Relaxed point defects in Hf6N (P-31m)

Each is one defect in a periodic cell, named by the atoms that it adds and removes. Nearby atoms may have rearranged, and its site needn't be the most stable one. Unless it was free, the lattice is the bulk crystal's, which may come from another functional.

Sr in place of one Hf atom (Hf47N8Sr), relaxed in r2SCAN:
56
Lattice="0 0 10.2446 5.5686 9.6451 0 -11.1372 0 0" pbc="T T T"
Sr -9.231 0 1.341
Hf -3.737 0 1.301
Hf -6.385 1.616 1.296
Hf -0.943 1.574 1.282
Hf -3.689 3.237 1.295
Hf 1.876 3.302 1.301
Hf -6.522 4.827 1.29
Hf -0.953 4.819 1.29
Hf -3.693 6.343 1.301
Hf 1.88 6.408 1.295
Hf -0.816 8.029 1.296
Hf 4.626 8.072 1.282
Hf -1.809 0 3.804
Hf -4.64 1.581 3.83
Hf -7.458 3.229 3.829
Hf -1.875 3.252 3.818
Hf -4.605 4.803 3.833
Hf 0.963 4.842 3.833
Hf -7.443 6.393 3.818
Hf -1.889 6.416 3.829
Hf 0.929 8.064 3.83
Hf -7.338 0 3.883
Hf 0.859 1.638 3.915
Hf -4.71 8.007 3.915
N -5.541 0 5.128
N -0.029 0 5.136
N -2.782 4.815 5.126
N 2.787 4.83 5.126
Hf -9.32 0 6.412
Hf -3.757 0 6.422
Hf -6.466 1.589 6.415
Hf -0.917 1.581 6.425
Hf -3.691 3.243 6.423
Hf 1.873 3.25 6.42
Hf -6.534 4.818 6.416
Hf -0.965 4.827 6.416
Hf -3.695 6.396 6.42
Hf 1.878 6.402 6.423
Hf -0.898 8.056 6.415
Hf 4.652 8.064 6.425
Hf -7.351 0 8.898
Hf -1.875 0 8.885
Hf -4.653 1.581 8.94
Hf -1.88 3.262 8.928
Hf -4.607 4.821 8.943
Hf 0.961 4.824 8.943
Hf -7.449 6.383 8.928
Hf 0.916 8.064 8.94
Hf 0.871 1.588 8.954
Hf -7.451 3.226 8.952
Hf -1.883 6.419 8.952
Hf -4.698 8.057 8.954
N -5.562 0 10.243
N -0.131 0 10.152
N -8.345 4.83 10.235
N -2.777 4.816 10.235

Sr in place of one N atom (Hf48N7Sr), relaxed in r2SCAN:
56
Lattice="0 0 10.2446 5.5686 9.6451 0 -11.1372 0 0" pbc="T T T"
Sr -11.132 0.003 0.001
N -5.564 0.003 0.002
N -8.348 4.825 0.002
N -2.78 4.825 0.002
Hf -3.683 0.002 1.243
Hf -9.289 3.196 1.243
Hf -3.721 6.454 1.243
Hf -6.438 1.565 1.318
Hf -3.695 3.288 1.32
Hf -6.558 4.801 1.318
Hf -0.989 4.849 1.318
Hf 1.873 6.363 1.319
Hf -0.869 8.086 1.319
Hf -8.976 0.002 1.512
Hf -1.075 1.87 1.512
Hf -6.643 7.78 1.512
Hf -1.822 0.003 3.801
Hf -10.219 1.584 3.801
Hf -4.624 1.581 3.81
Hf -7.452 3.221 3.811
Hf 0.951 4.8 3.81
Hf -4.618 4.85 3.81
Hf -1.883 6.429 3.81
Hf -4.651 8.065 3.801
Hf 0.945 8.069 3.81
Hf -7.337 0.003 3.892
Hf -1.893 3.29 3.892
Hf -7.462 6.36 3.892
N -11.133 0.002 5.124
N -5.565 0.002 5.124
N -8.349 4.825 5.124
N -2.781 4.825 5.124
Hf -9.306 0.002 6.447
Hf -3.792 0.003 6.356
Hf -6.505 1.581 6.437
Hf -0.909 1.585 6.447
Hf -3.677 3.221 6.438
Hf -9.235 3.29 6.356
Hf -0.943 4.8 6.438
Hf -6.511 4.85 6.438
Hf -3.666 6.36 6.355
Hf 1.892 6.429 6.437
Hf -6.478 8.066 6.447
Hf -0.936 8.069 6.438
Hf -2.153 0.003 8.736
Hf -10.055 1.871 8.736
Hf -4.486 7.779 8.736
Hf -4.69 1.565 8.929
Hf -7.433 3.287 8.929
Hf -4.569 4.801 8.928
Hf 1 4.849 8.929
Hf -1.864 6.364 8.93
Hf 0.878 8.086 8.929
Hf -7.445 0.003 9.005
Hf -1.839 3.196 9.005
Hf -7.408 6.454 9.005
